Relaxed structures: Pnma Sr2Ge(001) on P21/c TaON(100)

2 cells of Sr2Ge(001) on 3 of TaON(100), with [010] along [010]; the film is strained by −2.1% and −4.3% in the plane and +2.2% along its normal. The learned potential PET-MAD placed the film on the substrate, for up to three pairs of terminations. DFT then relaxed up to 6 Å on each side of the interface, with the rest of the substrate held and the rest of the film rigid, and the same atoms of each slab alone.

The interface (20 Ge, 48 N, 48 O, 40 Sr and 48 Ta atoms), relaxed in r2SCAN+rVV10:
204
Lattice="5.0313 0 0 0 15.5217 0 0 0 57.6" pbc="T T F"
O 1.169 0.209 6.924
O 1.349 2.797 6.924
O 1.169 5.383 6.924
O 1.349 7.971 6.924
O 1.169 10.557 6.924
O 1.349 13.145 6.924
Ta 2.158 1.401 8.066
Ta 0.357 3.987 8.069
Ta 2.158 6.575 8.066
Ta 0.357 9.161 8.069
Ta 2.158 11.749 8.066
Ta 0.357 14.335 8.069
N 3.767 0.172 8.657
N 3.779 2.757 8.659
N 3.767 5.346 8.657
N 3.779 7.931 8.659
N 3.767 10.519 8.657
N 3.779 13.105 8.659
N 1.295 0.059 9.411
N 1.22 2.645 9.412
N 1.295 5.233 9.411
N 1.22 7.819 9.412
N 1.295 10.406 9.411
N 1.22 12.993 9.412
Ta 4.754 1.399 10.026
Ta 2.793 3.986 10.024
Ta 4.754 6.573 10.026
Ta 2.793 9.16 10.024
Ta 4.754 11.747 10.026
Ta 2.793 14.334 10.024
O 3.395 2.288 11.152
O 4.152 4.876 11.151
O 3.395 7.462 11.152
O 4.152 10.049 11.151
O 3.395 12.636 11.152
O 4.152 15.223 11.151
O 0.858 1.373 11.805
O 1.659 3.96 11.803
O 0.858 6.547 11.805
O 1.659 9.134 11.803
O 0.858 11.721 11.805
O 1.659 14.308 11.803
Ta 2.291 2.242 12.908
Ta 0.225 4.829 12.908
Ta 2.291 7.416 12.908
Ta 0.225 10.003 12.908
Ta 2.291 12.59 12.908
Ta 0.225 15.177 12.908
N 3.742 0.995 13.64
N 3.805 3.582 13.64
N 3.742 6.169 13.64
N 3.805 8.756 13.64
N 3.742 11.343 13.64
N 3.805 13.93 13.64
N 1.29 0.886 14.199
N 1.226 3.473 14.199
N 1.29 6.06 14.199
N 1.226 8.647 14.199
N 1.29 11.234 14.199
N 1.226 13.821 14.199
Ta 4.807 2.226 14.93
Ta 2.74 4.813 14.93
Ta 4.807 7.4 14.93
Ta 2.74 9.987 14.93
Ta 4.807 12.574 14.93
Ta 2.74 15.161 14.93
O 4.168 0.496 16.054
O 3.379 3.083 16.054
O 4.168 5.67 16.054
O 3.379 8.257 16.054
O 4.168 10.844 16.054
O 3.379 13.431 16.054
O 0.864 2.208 16.672
O 1.652 4.795 16.672
O 0.864 7.382 16.672
O 1.652 9.969 16.672
O 0.864 12.556 16.672
O 1.652 15.143 16.672
Ta 0.225 0.478 17.796
Ta 2.291 3.065 17.796
Ta 0.225 5.652 17.796
Ta 2.291 8.239 17.796
Ta 0.225 10.826 17.796
Ta 2.291 13.413 17.796
N 3.742 1.818 18.527
N 3.805 4.405 18.527
N 3.742 6.992 18.527
N 3.805 9.579 18.527
N 3.742 12.166 18.527
N 3.805 14.753 18.527
N 1.29 1.709 19.087
N 1.226 4.296 19.087
N 1.29 6.883 19.087
N 1.226 9.47 19.087
N 1.29 12.057 19.087
N 1.226 14.644 19.087
Ta 2.74 0.463 19.818
Ta 4.807 3.049 19.818
Ta 2.74 5.636 19.818
Ta 4.807 8.223 19.818
Ta 2.74 10.81 19.818
Ta 4.807 13.397 19.818
O 4.175 1.317 20.92
O 3.368 3.918 20.922
O 4.168 6.509 20.933
O 3.381 9.095 20.942
O 4.176 11.674 20.947
O 3.376 14.251 20.934
O 1.635 0.422 21.567
O 0.883 3.009 21.553
O 1.62 5.608 21.57
O 0.894 8.196 21.58
O 1.645 10.78 21.597
O 0.891 13.36 21.587
Ta 0.251 1.33 22.671
Ta 2.233 3.938 22.683
Ta 0.257 6.517 22.703
Ta 2.263 9.094 22.714
Ta 0.291 11.686 22.722
Ta 2.259 14.262 22.703
N 3.723 2.643 23.24
N 3.805 0.05 23.271
N 3.791 5.229 23.273
N 3.739 7.813 23.302
N 3.842 10.4 23.344
N 3.774 13.006 23.33
N 1.24 0.027 24.063
N 1.23 2.611 24.079
N 1.251 5.191 24.111
N 1.252 7.774 24.096
N 1.302 10.367 24.143
N 1.291 12.957 24.123
Ta 2.815 1.365 24.545
Ta 4.682 3.916 24.574
Ta 2.854 6.472 24.648
Ta 4.727 9.068 24.646
Ta 2.893 11.72 24.646
Ta 4.695 14.334 24.675
O 3.619 0.023 25.785
O 3.746 2.608 25.843
O 3.683 7.822 25.809
O 3.849 5.191 25.857
O 3.863 10.407 25.928
O 3.854 12.94 25.874
Sr 2.923 8.986 27.712
Sr 0.004 12.004 27.793
Sr 3.195 1.183 27.859
Sr 0.02 4.475 27.985
Ge 0.622 14.984 28.649
Ge 0.44 7.419 28.657
Sr 2.929 6.503 30.224
Sr 3.061 14.093 30.2
Ge 2.947 11.056 30.339
Ge 3.06 3.403 30.38
Sr 0.569 1.445 31.032
Sr 0.44 9.243 31.079
Sr 0.47 5.196 32.44
Sr 0.521 12.976 32.474
Ge 3.009 7.234 33.255
Ge 3.009 14.995 33.255
Sr 3.01 2.643 33.509
Sr 3.01 10.404 33.509
Sr 0.495 0.212 35.037
Sr 0.495 7.973 35.037
Ge 0.495 3.384 35.289
Ge 0.495 11.145 35.289
Sr 3.012 5.423 36.006
Sr 3.012 13.183 36.006
Sr 3.016 1.54 37.428
Sr 3.016 9.301 37.428
Ge 0.499 7.264 38.144
Ge 0.499 15.025 38.144
Sr 0.498 4.096 38.395
Sr 0.498 11.857 38.395
Sr 3.013 6.526 39.93
Sr 3.013 14.287 39.93
Ge 3.013 3.353 40.18
Ge 3.013 11.114 40.18
Sr 0.498 1.316 40.9
Sr 0.498 9.077 40.9
Sr 0.493 5.195 42.319
Sr 0.493 12.956 42.319
Ge 3.009 7.234 43.037
Ge 3.009 14.995 43.037
Sr 3.01 2.643 43.291
Sr 3.01 10.404 43.291
Sr 0.495 0.212 44.819
Sr 0.495 7.973 44.819
Ge 0.495 3.384 45.071
Ge 0.495 11.145 45.071
Sr 3.012 5.423 45.788
Sr 3.012 13.183 45.788
Sr 3.015 1.499 47.216
Sr 3.015 9.259 47.216
Ge 0.496 7.321 48.017
Ge 0.496 15.082 48.017
Sr 0.496 4.179 48.111
Sr 0.496 11.94 48.111
Ge 3.01 3.292 49.768
Ge 3.01 11.052 49.768
Sr 3.011 6.378 49.87
Sr 3.011 14.139 49.87
Sr 0.496 1.749 50.63
Sr 0.496 9.51 50.63

The strained slab of Pnma Sr2Ge(001) alone (20 Ge and 40 Sr atoms), relaxed in r2SCAN+rVV10:
60
Lattice="5.0313 0 0 0 15.5217 0 0 0 36" pbc="T T F"
Sr 3.034 1.122 6.517
Sr 3.034 8.882 6.506
Sr 0.518 4.239 7.315
Sr 0.518 11.99 7.318
Ge 0.519 7.351 7.378
Ge 0.519 15.105 7.384
Ge 3.033 3.316 9.14
Sr 3.035 6.472 9.051
Ge 3.034 11.069 9.141
Sr 3.035 14.222 9.053
Sr 0.518 1.37 9.941
Sr 0.519 9.13 9.945
Sr 0.52 5.206 11.376
Sr 0.52 12.969 11.379
Ge 3.035 7.237 12.097
Ge 3.035 14.997 12.097
Sr 3.037 2.645 12.351
Sr 3.037 10.406 12.351
Sr 0.521 0.215 13.879
Sr 0.521 7.976 13.879
Ge 0.521 3.387 14.131
Ge 0.521 11.148 14.131
Sr 3.038 5.425 14.848
Sr 3.038 13.186 14.848
Sr 3.042 1.543 16.27
Sr 3.042 9.304 16.27
Ge 0.525 7.266 16.986
Ge 0.525 15.027 16.986
Sr 0.524 4.099 17.237
Sr 0.524 11.86 17.237
Sr 3.039 6.529 18.772
Sr 3.039 14.29 18.772
Ge 3.039 3.356 19.022
Ge 3.039 11.116 19.022
Sr 0.524 1.318 19.742
Sr 0.524 9.079 19.742
Sr 0.519 5.198 21.161
Sr 0.519 12.959 21.161
Ge 3.035 7.237 21.879
Ge 3.035 14.997 21.879
Sr 3.037 2.645 22.133
Sr 3.037 10.406 22.133
Sr 0.521 0.215 23.661
Sr 0.521 7.976 23.661
Ge 0.521 3.387 23.913
Ge 0.521 11.148 23.913
Sr 3.038 5.425 24.63
Sr 3.038 13.186 24.63
Sr 3.041 1.501 26.058
Sr 3.041 9.262 26.058
Ge 0.522 7.324 26.859
Ge 0.522 15.085 26.859
Sr 0.522 4.181 26.953
Sr 0.522 11.942 26.953
Ge 3.036 3.294 28.61
Ge 3.036 11.055 28.61
Sr 3.037 6.381 28.711
Sr 3.037 14.142 28.711
Sr 0.522 1.752 29.472
Sr 0.522 9.513 29.472
